Relaxed point defects in Sr2AuP (P21/m)

Each is one defect in a periodic cell, named by the atoms that it adds and removes. Nearby atoms may have rearranged, and its site needn't be the most stable one. Unless it was free, the lattice is the bulk crystal's, which may come from another functional.

Ca in place of one Au atom (Au11CaP12Sr24, charge +1), loosely relaxed in r2SCAN+rVV10:
48
Lattice="6.1249 -9.3184 0.0016 -8.8996 0 7.6933 -9.4753 0 -7.6982" pbc="T T T"
Au -8.116 -1.181 -6.086
P -6.251 -8.143 -5.463
P -6.127 -3.523 -5.451
Sr -3.404 -8.156 -4.678
Sr -3.119 -3.556 -4.371
Sr -9.272 -3.503 -4.325
Sr -6.336 -5.852 -3.368
Sr -6.117 -1.434 -3.363
Sr -12.465 -1.14 -3.356
P -3.269 -5.946 -2.301
P -9.422 -5.843 -2.254
P -3.228 -1.287 -2.258
P -9.379 -1.044 -2.314
Ca -1.582 -8.14 -2.239
Au -7.559 -8.152 -1.581
Au -13.583 -3.462 -1.599
Au -1.328 -3.424 -1.593
Au -7.448 -3.584 -1.536
Sr -10.582 -3.458 -0.554
Sr -10.566 -8.179 -0.533
Sr -4.625 -8.162 -0.463
Sr 1.786 -8.14 -0.541
Sr -4.448 -3.552 -0.483
Sr -13.908 -5.764 0.473
Sr -13.93 -1.156 0.542
Sr -7.779 -1.164 0.535
Sr -1.666 -1.214 0.531
Sr -7.825 -5.872 0.579
Sr -1.645 -5.773 0.559
Au -10.901 -5.833 1.548
Au -4.791 -1.13 1.545
Au -4.816 -5.878 1.62
Au 1.333 -5.811 1.569
Au -10.938 -1.163 1.6
P -2.879 -8.124 2.233
P -8.928 -3.44 2.208
P -2.763 -3.502 2.294
P -9.068 -8.155 2.613
Sr 0.136 -8.132 3.263
Sr -5.869 -3.445 3.3
Sr -5.964 -8.181 3.437
Sr -8.891 -5.547 4.31
Sr -9.054 -1.139 4.312
Sr -2.928 -5.809 4.351
P -5.977 -5.738 5.4
P -6.073 -1.136 5.395
Au -4.035 -8.159 6.147
Sr -7.222 -3.476 7.175

Ca in place of one Au atom (Au11CaP12Sr24, charge +3), relaxed in r2SCAN+rVV10:
48
Lattice="6.1249 -9.3184 0.0016 -8.8996 0 7.6933 -9.4753 0 -7.6982" pbc="T T T"
Au -8.137 -1.175 -6.12
P -6.211 -8.148 -5.466
P -6.179 -3.622 -5.488
Sr -3.337 -8.136 -4.639
Sr -3.15 -3.561 -4.358
Sr -9.28 -3.502 -4.331
Sr -6.32 -5.89 -3.356
Sr -6.203 -1.529 -3.446
Sr -12.431 -1.096 -3.337
P -9.428 -5.833 -2.274
P -9.243 -1.004 -2.269
P -3.128 -5.989 -2.249
P -3.354 -1.236 -2.247
Ca -1.446 -8.149 -2.125
Au -7.558 -8.161 -1.558
Au -7.458 -3.641 -1.55
Au -13.581 -3.419 -1.616
Au -1.358 -3.4 -1.599
Sr -10.59 -8.163 -0.56
Sr -10.59 -3.473 -0.574
Sr 1.907 -8.132 -0.467
Sr -4.471 -3.545 -0.496
Sr -4.586 -8.168 -0.447
Sr -13.87 -5.756 0.431
Sr -1.655 -1.199 0.519
Sr -7.837 -5.876 0.584
Sr -1.696 -5.646 0.632
Sr -7.793 -1.299 0.585
Sr -13.958 -1.169 0.558
Au -10.892 -5.81 1.531
Au 1.343 -5.782 1.515
Au -4.779 -1.138 1.505
Au -4.846 -5.871 1.624
Au -10.967 -1.192 1.601
P -2.759 -8.132 2.108
P -8.995 -3.442 2.2
P -2.81 -3.412 2.326
P -9.076 -8.159 2.736
Sr 0.162 -8.13 3.271
Sr -5.872 -3.438 3.329
Sr -6.003 -8.195 3.421
Sr -2.958 -5.805 4.33
Sr -8.942 -5.5 4.253
Sr -9.058 -1.122 4.289
P -6.088 -5.798 5.411
P -6.06 -1.129 5.4
Au -4.053 -8.162 6.098
Sr -7.23 -3.462 7.139

Ca in place of one Au atom (Au11CaP12Sr24, charge +2, atomic moments summing to 0.3 μB), loosely relaxed in r2SCAN+rVV10:
48
Lattice="6.1249 -9.3184 0.0016 -8.8996 0 7.6933 -9.4753 0 -7.6982" pbc="T T T"
Au -8.123 -1.171 -6.093
P -6.244 -8.147 -5.465
P -6.143 -3.56 -5.466
Sr -3.386 -8.146 -4.66
Sr -3.12 -3.562 -4.364
Sr -9.274 -3.5 -4.327
Sr -6.32 -5.868 -3.356
Sr -6.17 -1.478 -3.399
Sr -12.442 -1.124 -3.345
Ca -1.556 -8.142 -2.256
P -3.221 -5.955 -2.284
P -9.417 -5.839 -2.258
P -3.284 -1.263 -2.256
P -9.331 -1.036 -2.295
Au -7.556 -8.156 -1.572
Au -13.584 -3.448 -1.605
Au -1.343 -3.414 -1.591
Au -7.453 -3.608 -1.539
Sr -10.582 -3.465 -0.559
Sr -10.564 -8.174 -0.534
Sr -4.608 -8.163 -0.463
Sr 1.841 -8.14 -0.496
Sr -4.446 -3.561 -0.483
Sr -13.905 -5.762 0.448
Sr -13.947 -1.157 0.542
Sr -1.669 -1.211 0.524
Sr -7.827 -5.873 0.578
Sr -1.666 -5.724 0.586
Sr -7.779 -1.206 0.55
Au -10.895 -5.828 1.544
Au -4.781 -1.138 1.536
Au -4.821 -5.877 1.623
Au 1.345 -5.799 1.558
Au -10.949 -1.172 1.598
P -2.83 -8.124 2.183
P -8.944 -3.43 2.198
P -2.776 -3.474 2.312
P -9.066 -8.153 2.667
Sr 0.147 -8.135 3.281
Sr -5.862 -3.446 3.318
Sr -5.963 -8.185 3.424
Sr -2.947 -5.81 4.344
Sr -8.926 -5.513 4.276
Sr -9.062 -1.129 4.305
P -6.04 -5.77 5.404
P -6.066 -1.133 5.398
Au -4.042 -8.162 6.134
Sr -7.222 -3.463 7.166

W in place of one P atom (Au12P11Sr24W, charge +1, atomic moments summing to 3.3 μB), loosely relaxed in r2SCAN+rVV10:
48
Lattice="6.1249 -9.3184 0.0016 -8.8996 0 7.6933 -9.4753 0 -7.6982" pbc="T T T"
Sr -4.954 -5.859 -7.144
Au -7.865 -1.083 -6.026
P -6.209 -3.48 -5.452
P -6.19 -8.147 -5.429
Sr -9.307 -3.504 -4.366
Sr -3.2 -3.509 -4.321
Sr -3.337 -8.15 -4.247
Sr -6.357 -5.804 -3.345
Sr -12.493 -1.187 -3.345
Sr -6.24 -1.225 -3.272
Sr -0.179 -5.751 -3.201
P -9.424 -5.816 -2.311
P -3.348 -5.814 -2.266
P -9.456 -1.204 -2.271
P -3.267 -1.175 -2.254
Au -1.328 -8.179 -1.673
Au -13.629 -3.592 -1.601
Au -7.511 -3.461 -1.593
Au -7.467 -8.14 -1.527
Au -1.357 -3.402 -1.533
Sr -10.616 -8.158 -0.742
Sr -10.603 -3.525 -0.559
Sr -4.451 -8.171 -0.504
Sr 1.651 -8.165 -0.536
Sr -4.46 -3.485 -0.513
Sr -13.852 -1.236 0.414
Sr -7.718 -5.751 0.459
Sr -1.674 -5.842 0.492
Sr -7.819 -1.144 0.508
Sr -1.61 -1.104 0.556
Au 1.341 -5.809 1.541
Au -4.771 -5.84 1.582
Au -10.926 -1.222 1.581
Au -4.806 -1.191 1.56
Au -10.626 -5.885 1.707
W -9.166 -8.128 2.194
P -9.05 -3.523 2.244
P -2.807 -3.469 2.236
P -2.825 -8.145 2.283
Sr 0.203 -8.163 3.294
Sr -5.974 -3.52 3.306
Sr -5.857 -8.173 3.365
Sr -2.944 -5.81 4.296
Sr -9.087 -1.172 4.326
P -6.061 -5.816 5.425
P -6.102 -1.202 5.366
Au -4.147 -8.141 6.096
Sr -7.221 -3.5 7.162

W in place of one P atom (Au12P11Sr24W, charge -1, atomic moments summing to 3.1 μB), loosely relaxed in r2SCAN+rVV10:
48
Lattice="6.1249 -9.3184 0.0016 -8.8996 0 7.6933 -9.4753 0 -7.6982" pbc="T T T"
Sr -5.019 -5.858 -7.156
Au -7.991 -0.954 -6.065
P -6.211 -8.164 -5.458
P -6.171 -3.545 -5.429
Sr -3.174 -3.554 -4.353
Sr -9.297 -3.445 -4.41
Sr -3.314 -8.175 -4.216
Sr -6.368 -5.849 -3.332
Sr -12.482 -1.182 -3.328
Sr -6.251 -1.229 -3.317
P -9.423 -5.78 -2.342
P -3.278 -1.213 -2.275
P -3.385 -5.829 -2.229
P -9.483 -1.23 -2.237
Au -1.276 -8.16 -1.702
Au -13.627 -3.577 -1.607
Au -7.527 -3.468 -1.605
Au -1.367 -3.432 -1.563
Au -7.427 -8.168 -1.454
Sr -10.558 -8.146 -0.693
Sr 1.646 -8.151 -0.595
Sr -4.442 -8.19 -0.473
Sr -10.61 -3.564 -0.52
Sr -4.47 -3.484 -0.517
Sr 1.653 -3.455 -0.497
Sr -1.66 -5.846 0.488
Sr -7.733 -5.747 0.497
Sr -13.864 -1.275 0.467
Sr -7.807 -1.102 0.496
Sr -1.643 -1.122 0.524
Au 1.334 -5.816 1.548
Au -10.789 -6.031 1.643
Au -4.76 -5.829 1.582
Au -10.906 -1.244 1.573
Au -4.79 -1.151 1.55
W -9.041 -8.154 2.247
P -8.954 -3.453 2.248
P -2.819 -3.462 2.248
P -2.816 -8.121 2.331
Sr -5.897 -8.177 3.347
Sr 0.221 -8.148 3.322
Sr -5.956 -3.489 3.31
Sr -2.927 -5.783 4.309
Sr -9.083 -1.177 4.332
Sr -9.077 -5.739 4.424
P -6.07 -5.782 5.41
P -6.104 -1.2 5.356
Au -4.103 -8.117 6.085

W in place of one P atom (Au12P11Sr24W, charge -3, atomic moments summing to 2 μB), relaxed in r2SCAN+rVV10:
48
Lattice="6.1249 -9.3184 0.0016 -8.8996 0 7.6933 -9.4753 0 -7.6982" pbc="T T T"
Sr -4.994 -5.871 -7.149
Au -8.095 -0.923 -6.139
P -6.234 -8.162 -5.456
P -6.113 -3.601 -5.394
Sr -3.134 -3.621 -4.367
Sr -9.265 -3.381 -4.425
Sr -3.335 -8.183 -4.163
Sr -6.278 -1.232 -3.354
Sr -6.347 -5.851 -3.321
Sr -12.469 -1.18 -3.315
P -9.414 -5.755 -2.421
P -3.281 -1.215 -2.297
P -3.393 -5.827 -2.167
P -9.505 -1.223 -2.173
Au -1.283 -8.163 -1.676
Au -13.602 -3.552 -1.588
Au -7.493 -3.475 -1.589
Au -1.331 -3.454 -1.551
Au -7.401 -8.17 -1.466
Sr -10.546 -8.138 -0.787
Sr 1.649 -8.153 -0.591
Sr -10.586 -3.612 -0.485
Sr -4.464 -3.469 -0.513
Sr -4.447 -8.187 -0.41
Sr -7.743 -5.782 0.521
Sr -1.663 -5.84 0.511
Sr -13.894 -1.233 0.507
Sr -7.801 -1.1 0.508
Sr -1.657 -1.109 0.531
Au 1.344 -5.798 1.546
Au -4.784 -1.151 1.55
Au -10.832 -6.077 1.584
Au -4.751 -5.811 1.58
Au -10.907 -1.259 1.587
W -9.246 -8.19 2.167
P -8.889 -3.417 2.262
P -2.797 -3.444 2.261
P -2.779 -8.124 2.362
Sr -5.93 -8.156 3.329
Sr 0.235 -8.142 3.289
Sr -5.945 -3.508 3.319
Sr -2.937 -5.772 4.311
Sr -9.076 -1.182 4.334
Sr -9.1 -5.762 4.381
P -6.07 -1.198 5.308
P -6.097 -5.774 5.422
Au -4.109 -8.133 6.06
Sr -7.202 -3.412 7.222

W in place of one P atom (Au12P11Sr24W, charge -2, atomic moments summing to 2.6 μB), relaxed in r2SCAN+rVV10:
48
Lattice="6.1249 -9.3184 0.0016 -8.8996 0 7.6933 -9.4753 0 -7.6982" pbc="T T T"
Sr -4.989 -5.881 -7.147
Au -8.054 -0.933 -6.089
P -6.229 -8.162 -5.447
P -6.148 -3.566 -5.433
Sr -3.16 -3.608 -4.36
Sr -9.276 -3.421 -4.411
Sr -3.328 -8.161 -4.176
Sr -6.354 -5.837 -3.323
Sr -12.475 -1.179 -3.319
Sr -6.256 -1.234 -3.338
P -9.408 -5.774 -2.412
P -3.275 -1.213 -2.282
P -3.393 -5.82 -2.175
P -9.497 -1.22 -2.209
Au -1.276 -8.162 -1.682
Au -13.615 -3.574 -1.597
Au -7.508 -3.46 -1.607
Au -7.411 -8.169 -1.458
Au -1.351 -3.444 -1.548
Sr -10.547 -8.118 -0.746
Sr 1.659 -8.148 -0.596
Sr -10.582 -3.6 -0.507
Sr -4.475 -3.481 -0.514
Sr 1.665 -3.448 -0.486
Sr -4.44 -8.181 -0.442
Sr -1.67 -5.85 0.508
Sr -7.714 -5.726 0.479
Sr -13.88 -1.266 0.472
Sr -7.804 -1.115 0.506
Sr -1.65 -1.1 0.524
Au 1.341 -5.816 1.546
Au -4.79 -1.152 1.547
Au -10.784 -6.065 1.597
Au -4.762 -5.821 1.595
Au -10.917 -1.252 1.587
W -9.137 -8.161 2.206
P -2.805 -8.136 2.343
P -2.81 -3.451 2.251
P -8.931 -3.435 2.258
Sr -5.925 -8.162 3.349
Sr 0.218 -8.155 3.309
Sr -5.958 -3.5 3.313
Sr -2.931 -5.79 4.304
Sr -9.083 -1.173 4.34
Sr -9.099 -5.748 4.402
P -6.094 -1.203 5.345
P -6.079 -5.777 5.414
Au -4.106 -8.124 6.074

W in place of one P atom (Au12P11Sr24W, atomic moments summing to 2.8 μB), relaxed in r2SCAN+rVV10:
48
Lattice="6.1249 -9.3184 0.0016 -8.8996 0 7.6933 -9.4753 0 -7.6982" pbc="T T T"
Sr -5.015 -5.845 -7.157
Au -7.98 -1 -6.037
P -6.202 -8.163 -5.433
P -6.198 -3.518 -5.423
Sr -3.176 -3.551 -4.356
Sr -9.287 -3.465 -4.383
Sr -3.322 -8.162 -4.265
Sr -6.355 -5.828 -3.336
Sr -12.474 -1.188 -3.328
Sr -6.252 -1.247 -3.295
P -9.429 -5.81 -2.322
P -3.352 -5.842 -2.255
P -9.459 -1.199 -2.254
P -3.281 -1.201 -2.273
Au -1.311 -8.16 -1.677
Au -13.621 -3.568 -1.603
Au -7.514 -3.473 -1.595
Au -1.361 -3.422 -1.567
Au -7.456 -8.159 -1.483
Sr -10.612 -8.159 -0.701
Sr 1.662 -8.158 -0.567
Sr -4.457 -8.176 -0.486
Sr -10.598 -3.557 -0.521
Sr -4.467 -3.492 -0.528
Sr -1.662 -5.822 0.488
Sr -7.726 -5.747 0.49
Sr -13.881 -1.27 0.457
Sr -7.797 -1.135 0.505
Sr -1.639 -1.128 0.53
Au 1.336 -5.815 1.547
Au -10.746 -6.005 1.638
Au -4.754 -5.818 1.573
Au -10.914 -1.23 1.574
Au -4.78 -1.168 1.553
W -9.084 -8.157 2.226
P -2.81 -3.468 2.248
P -2.799 -8.123 2.285
P -8.967 -3.455 2.252
Sr 0.206 -8.161 3.315
Sr -5.951 -3.497 3.317
Sr -5.861 -8.167 3.351
Sr -2.934 -5.796 4.316
Sr -9.07 -1.165 4.335
Sr -9.085 -5.729 4.425
P -6.088 -5.79 5.421
P -6.096 -1.193 5.372
Au -4.135 -8.131 6.093
Sr -7.239 -3.455 7.193

W in place of one P atom (Au12P11Sr24W, charge +2, atomic moments summing to 3.9 μB), loosely relaxed in r2SCAN+rVV10:
48
Lattice="6.1249 -9.3184 0.0016 -8.8996 0 7.6933 -9.4753 0 -7.6982" pbc="T T T"
Sr -4.979 -5.862 -7.154
Au -7.811 -1.142 -5.978
P -6.233 -3.432 -5.454
P -6.196 -8.136 -5.418
Sr -3.362 -8.154 -4.264
Sr -9.306 -3.505 -4.345
Sr -3.195 -3.499 -4.295
Sr -6.362 -5.797 -3.353
Sr -12.494 -1.185 -3.354
Sr -0.187 -5.683 -3.151
Sr -6.25 -1.257 -3.194
P -9.414 -5.834 -2.319
P -3.355 -5.836 -2.254
P -9.443 -1.182 -2.254
P -3.259 -1.174 -2.235
Au -1.369 -8.166 -1.69
Au -13.609 -3.616 -1.619
Au -7.501 -3.47 -1.595
Au -7.518 -8.141 -1.547
Au -1.355 -3.373 -1.517
Sr -10.639 -8.163 -0.732
Sr -10.58 -3.523 -0.588
Sr -4.483 -8.178 -0.495
Sr 1.647 -8.155 -0.533
Sr -4.445 -3.503 -0.495
Sr -7.678 -5.726 0.411
Sr -13.834 -1.288 0.364
Sr -1.675 -5.823 0.496
Sr -7.814 -1.156 0.511
Sr -1.618 -1.089 0.567
Au 1.332 -5.799 1.535
Au -4.747 -5.844 1.585
Au -10.925 -1.235 1.569
Au -4.796 -1.186 1.55
Au -10.577 -5.834 1.706
W -9.246 -8.14 2.202
P -9.085 -3.564 2.227
P -2.798 -3.467 2.25
P -2.808 -8.147 2.253
Sr 0.193 -8.163 3.286
Sr -5.951 -3.525 3.298
Sr -5.837 -8.173 3.355
Sr -2.935 -5.838 4.294
Sr -9.085 -1.166 4.309
P -6.102 -1.199 5.348
P -6.054 -5.811 5.433
Au -4.149 -8.151 6.096
Sr -7.206 -3.48 7.152

Fe in place of one Au atom (Au11FeP12Sr24, charge -1, atomic moments summing to 2.6 μB), loosely relaxed in r2SCAN+rVV10:
48
Lattice="6.1249 -9.3184 0.0016 -8.8996 0 7.6933 -9.4753 0 -7.6982" pbc="T T T"
Au -8.117 -1.22 -6.141
P -6.198 -8.133 -5.469
P -6.149 -3.492 -5.367
Sr -3.208 -8.141 -4.587
Sr -3.162 -3.555 -4.299
Sr -9.241 -3.462 -4.304
Sr -12.425 -1.111 -3.376
Sr -6.31 -5.861 -3.332
Sr -6.282 -1.086 -3.332
P -9.438 -5.838 -2.281
P -3.284 -1.198 -2.276
P -9.36 -0.888 -2.279
P -3.193 -6.049 -2.238
Fe -2.008 -8.11 -1.845
Au -7.522 -8.156 -1.574
Au -13.554 -3.45 -1.61
Au -7.378 -3.465 -1.598
Au -1.292 -3.565 -1.545
Sr 1.619 -8.159 -0.554
Sr -10.525 -3.436 -0.589
Sr -10.559 -8.159 -0.524
Sr -4.401 -3.536 -0.522
Sr 1.696 -3.537 -0.501
Sr -4.641 -8.154 -0.35
Sr -13.918 -5.794 0.498
Sr -7.786 -5.771 0.504
Sr -1.68 -1.185 0.503
Sr -7.778 -1.08 0.468
Sr -1.664 -5.892 0.578
Sr -13.902 -1.207 0.553
Au -10.883 -5.754 1.515
Au -4.79 -5.771 1.645
Au 1.328 -5.85 1.608
Au -10.896 -1.244 1.619
Au -4.788 -1.172 1.555
P -8.868 -8.127 2.199
P -8.976 -3.472 2.252
P -2.767 -3.491 2.296
P -2.809 -8.198 2.355
Sr 0.17 -8.181 3.34
Sr -5.958 -3.461 3.339
Sr -5.905 -8.167 3.371
Sr -9.057 -5.875 4.331
Sr -2.956 -5.828 4.371
Sr -9.071 -1.186 4.384
P -6.071 -5.822 5.423
P -6.074 -1.199 5.45
Au -4.088 -8.158 6.148

Fe in place of one Au atom (Au11FeP12Sr24, charge +1, atomic moments summing to 3.2 μB), loosely relaxed in r2SCAN+rVV10:
48
Lattice="6.1249 -9.3184 0.0016 -8.8996 0 7.6933 -9.4753 0 -7.6982" pbc="T T T"
Au -8.113 -1.219 -6.152
P -6.202 -8.137 -5.484
P -6.16 -3.503 -5.385
Sr -3.219 -8.142 -4.625
Sr -3.161 -3.565 -4.295
Sr -9.239 -3.478 -4.342
Sr -12.426 -1.088 -3.374
Sr -6.271 -1.127 -3.395
Sr -6.312 -5.88 -3.343
P -9.418 -5.798 -2.282
P -3.323 -1.202 -2.267
P -3.176 -6.091 -2.231
P -9.285 -0.904 -2.249
Fe -2.085 -8.161 -1.867
Au -7.521 -8.161 -1.57
Au -1.295 -3.566 -1.558
Au -7.366 -3.466 -1.579
Au -13.551 -3.427 -1.613
Sr -10.525 -3.431 -0.565
Sr -10.548 -8.151 -0.534
Sr 1.665 -8.155 -0.535
Sr -4.396 -3.523 -0.502
Sr -4.665 -8.173 -0.33
Sr -13.913 -5.768 0.485
Sr -7.793 -5.781 0.515
Sr -13.915 -1.198 0.539
Sr -1.663 -1.19 0.497
Sr -1.68 -5.872 0.586
Sr -7.799 -1.122 0.572
Au -10.883 -5.739 1.523
Au 1.337 -5.854 1.59
Au -4.777 -5.771 1.621
Au -10.9 -1.262 1.643
Au -4.785 -1.152 1.559
P -8.875 -8.14 2.216
P -2.826 -8.152 2.346
P -8.982 -3.478 2.266
P -2.775 -3.482 2.303
Sr -5.941 -3.478 3.35
Sr -5.892 -8.169 3.372
Sr 0.161 -8.163 3.361
Sr -9.048 -5.851 4.29
Sr -2.95 -5.803 4.384
Sr -9.088 -1.175 4.39
P -6.082 -5.829 5.418
P -6.062 -1.191 5.427
Au -4.087 -8.142 6.154
Sr -7.213 -3.531 7.176

Fe in place of one Au atom (Au11FeP12Sr24, charge +3, atomic moments summing to 3.3 μB), relaxed in r2SCAN+rVV10:
48
Lattice="6.1249 -9.3184 0.0016 -8.8996 0 7.6933 -9.4753 0 -7.6982" pbc="T T T"
Au -8.108 -1.257 -6.17
P -6.199 -8.147 -5.486
P -6.178 -3.554 -5.412
Sr -3.209 -8.152 -4.768
Sr -9.249 -3.522 -4.364
Sr -3.174 -3.549 -4.337
Sr -6.329 -5.897 -3.365
Sr -6.228 -1.247 -3.441
Sr -12.446 -1.078 -3.363
P -9.385 -5.792 -2.263
P -3.332 -1.228 -2.26
P -3.079 -6.121 -2.202
P -9.188 -0.85 -2.215
Fe -2.165 -8.142 -2.005
Au -7.511 -8.149 -1.559
Au -1.376 -3.555 -1.591
Au -7.422 -3.522 -1.591
Au -13.555 -3.399 -1.614
Sr -10.561 -3.456 -0.561
Sr -10.54 -8.15 -0.54
Sr 1.769 -8.158 -0.514
Sr -4.453 -3.473 -0.466
Sr -4.666 -8.167 -0.25
Sr -7.794 -5.801 0.545
Sr -13.902 -5.746 0.458
Sr -13.921 -1.2 0.549
Sr -1.661 -1.211 0.502
Sr -7.791 -1.177 0.632
Sr -1.695 -5.803 0.66
Au -10.872 -5.738 1.513
Au 1.341 -5.861 1.563
Au -4.788 -5.764 1.644
Au -10.903 -1.257 1.647
Au -4.773 -1.117 1.559
P -8.92 -8.149 2.326
P -2.817 -8.149 2.327
P -8.993 -3.462 2.255
P -2.789 -3.454 2.325
Sr -5.915 -8.181 3.404
Sr 0.147 -8.148 3.362
Sr -5.918 -3.445 3.368
Sr -8.994 -5.762 4.24
Sr -2.943 -5.788 4.407
Sr -9.079 -1.162 4.385
P -6.1 -5.832 5.415
P -6.057 -1.173 5.445
Au -4.063 -8.152 6.161
Sr -7.235 -3.547 7.15

Fe in place of one Au atom (Au11FeP12Sr24, charge -3, atomic moments summing to 3.1 μB), loosely relaxed in r2SCAN+rVV10:
48
Lattice="6.1249 -9.3184 0.0016 -8.8996 0 7.6933 -9.4753 0 -7.6982" pbc="T T T"
Au -8.138 -1.227 -6.156
P -6.168 -8.126 -5.484
P -6.141 -3.506 -5.364
Sr -3.198 -8.125 -4.604
Sr -3.171 -3.547 -4.268
Sr -9.259 -3.449 -4.284
Sr -12.409 -1.108 -3.389
Sr -6.28 -1.091 -3.352
Sr -6.304 -5.872 -3.336
P -9.447 -5.856 -2.276
P -3.304 -1.166 -2.281
P -9.352 -0.888 -2.269
P -3.187 -6.076 -2.22
Fe -2.004 -8.13 -1.839
Au -7.504 -8.163 -1.575
Au -7.358 -3.467 -1.603
Au -13.511 -3.442 -1.605
Au -1.27 -3.563 -1.536
Sr -10.514 -3.427 -0.613
Sr -10.563 -8.16 -0.517
Sr 1.6 -8.147 -0.546
Sr -4.389 -3.54 -0.542
Sr -4.642 -8.154 -0.329
Sr -13.921 -5.794 0.496
Sr -7.787 -5.766 0.508
Sr -1.685 -1.19 0.506
Sr -7.781 -1.099 0.48
Sr -1.68 -5.889 0.586
Sr -13.909 -1.217 0.554
Au -10.924 -5.724 1.521
Au -4.806 -1.194 1.538
Au -4.813 -5.754 1.644
Au 1.295 -5.815 1.614
Au -10.922 -1.267 1.609
P -8.837 -8.123 2.189
P -8.975 -3.477 2.251
P -2.778 -3.483 2.3
P -2.774 -8.197 2.352
Sr 0.183 -8.165 3.331
Sr -5.905 -8.148 3.362
Sr -5.965 -3.46 3.363
Sr -9.061 -5.892 4.343
Sr -2.951 -5.837 4.376
Sr -9.066 -1.196 4.372
P -6.095 -5.839 5.431
P -6.08 -1.181 5.445
Au -4.081 -8.174 6.144
Sr -7.191 -3.529 7.175

Fe in place of one Au atom (Au11FeP12Sr24, charge -2, atomic moments summing to 2.3 μB), loosely relaxed in r2SCAN+rVV10:
48
Lattice="6.1249 -9.3184 0.0016 -8.8996 0 7.6933 -9.4753 0 -7.6982" pbc="T T T"
Au -8.143 -1.232 -6.161
P -6.19 -8.131 -5.485
P -6.155 -3.485 -5.369
Sr -3.213 -8.158 -4.605
Sr -9.256 -3.464 -4.306
Sr -3.17 -3.539 -4.279
Sr -12.406 -1.097 -3.397
Sr -6.33 -5.875 -3.335
Sr -6.323 -1.059 -3.342
P -3.213 -6.058 -2.257
P -9.464 -5.83 -2.282
P -3.342 -1.155 -2.293
P -9.365 -0.878 -2.261
Fe -2.044 -8.098 -1.83
Au -7.513 -8.169 -1.589
Au -13.53 -3.444 -1.608
Au -7.377 -3.447 -1.59
Au -1.28 -3.609 -1.533
Sr 1.623 -8.144 -0.558
Sr -10.516 -3.407 -0.59
Sr -10.571 -8.162 -0.536
Sr 1.69 -3.553 -0.521
Sr -4.398 -3.524 -0.538
Sr -4.646 -8.161 -0.372
Sr -13.92 -5.8 0.507
Sr -7.781 -5.773 0.493
Sr -13.919 -1.184 0.54
Sr -1.673 -1.193 0.491
Sr -7.803 -1.095 0.508
Sr -1.688 -5.927 0.577
Au -10.906 -5.734 1.528
Au 1.296 -5.85 1.619
Au -4.796 -5.762 1.623
Au -10.909 -1.241 1.638
Au -4.8 -1.164 1.551
P -8.867 -8.112 2.196
P -8.976 -3.495 2.267
P -2.773 -3.497 2.282
P -2.817 -8.204 2.387
Sr -5.954 -3.461 3.33
Sr -5.911 -8.155 3.353
Sr 0.161 -8.182 3.354
Sr -9.031 -5.884 4.33
Sr -2.958 -5.824 4.366
Sr -9.092 -1.217 4.406
P -6.044 -5.819 5.412
P -6.083 -1.2 5.435
Au -4.092 -8.155 6.136

Fe in place of one Au atom (Au11FeP12Sr24, atomic moments summing to 2.9 μB), loosely relaxed in r2SCAN+rVV10:
48
Lattice="6.1249 -9.3184 0.0016 -8.8996 0 7.6933 -9.4753 0 -7.6982" pbc="T T T"
Au -8.111 -1.228 -6.151
P -6.197 -8.136 -5.467
P -6.162 -3.483 -5.369
Sr -3.212 -8.152 -4.624
Sr -3.171 -3.558 -4.296
Sr -9.243 -3.494 -4.343
Sr -12.422 -1.103 -3.38
Sr -6.319 -5.868 -3.345
Sr -6.301 -1.057 -3.321
P -9.43 -5.821 -2.272
P -3.292 -1.206 -2.269
P -9.324 -0.908 -2.256
P -3.223 -6.061 -2.244
Fe -1.992 -8.107 -1.831
Au -7.522 -8.16 -1.569
Au -1.299 -3.559 -1.564
Au -7.383 -3.456 -1.59
Au -13.552 -3.432 -1.607
Sr 1.631 -8.167 -0.56
Sr -10.522 -3.405 -0.583
Sr -10.556 -8.157 -0.531
Sr -4.398 -3.528 -0.51
Sr 1.685 -3.538 -0.513
Sr -4.633 -8.198 -0.354
Sr -13.928 -5.785 0.487
Sr -7.79 -5.777 0.512
Sr -1.676 -1.186 0.499
Sr -7.778 -1.092 0.523
Sr -1.67 -5.895 0.557
Sr -13.902 -1.196 0.562
Au -10.889 -5.743 1.513
Au 1.338 -5.875 1.582
Au -4.777 -5.786 1.61
Au -10.887 -1.261 1.645
Au -4.784 -1.161 1.578
P -8.884 -8.135 2.216
P -8.982 -3.477 2.258
P -2.772 -3.506 2.291
P -2.842 -8.157 2.37
Sr -5.946 -3.478 3.339
Sr -5.898 -8.176 3.371
Sr 0.167 -8.163 3.35
Sr -9.042 -5.865 4.318
Sr -2.941 -5.807 4.386
Sr -9.085 -1.178 4.39
P -6.048 -5.818 5.407
P -6.071 -1.194 5.435
Au -4.089 -8.146 6.161

Fe in place of one Au atom (Au11FeP12Sr24, charge +2, atomic moments summing to 2.9 μB), relaxed in r2SCAN+rVV10:
48
Lattice="6.1249 -9.3184 0.0016 -8.8996 0 7.6933 -9.4753 0 -7.6982" pbc="T T T"
Au -8.112 -1.235 -6.169
P -6.198 -8.141 -5.489
P -6.161 -3.525 -5.389
Sr -3.203 -8.148 -4.722
Sr -9.233 -3.507 -4.359
Sr -3.16 -3.556 -4.305
Sr -6.257 -1.156 -3.415
Sr -12.434 -1.079 -3.369
Sr -6.319 -5.889 -3.345
P -9.409 -5.797 -2.275
P -3.336 -1.197 -2.274
P -3.116 -6.093 -2.212
P -9.219 -0.914 -2.222
Fe -2.248 -8.163 -1.926
Au -7.51 -8.158 -1.564
Au -1.301 -3.566 -1.566
Au -7.367 -3.476 -1.585
Au -13.545 -3.41 -1.615
Sr -10.537 -3.451 -0.561
Sr -10.542 -8.151 -0.542
Sr 1.673 -8.157 -0.536
Sr -4.403 -3.484 -0.48
Sr -4.699 -8.171 -0.256
Sr -13.914 -5.755 0.47
Sr -7.789 -5.783 0.517
Sr -13.921 -1.196 0.539
Sr -1.666 -1.203 0.489
Sr -1.679 -5.829 0.623
Sr -7.792 -1.155 0.606
Au -10.875 -5.739 1.517
Au 1.348 -5.862 1.583
Au -4.783 -5.755 1.632
Au -10.905 -1.273 1.649
Au -4.779 -1.135 1.566
P -8.892 -8.139 2.241
P -2.806 -8.149 2.327
P -8.988 -3.476 2.266
P -2.773 -3.462 2.322
Sr -5.896 -8.17 3.377
Sr 0.162 -8.155 3.366
Sr -5.93 -3.463 3.365
Sr -9.027 -5.833 4.271
Sr -2.947 -5.796 4.391
Sr -9.084 -1.169 4.395
P -6.092 -5.841 5.411
P -6.055 -1.188 5.435
Au -4.09 -8.143 6.156
Sr -7.213 -3.55 7.166
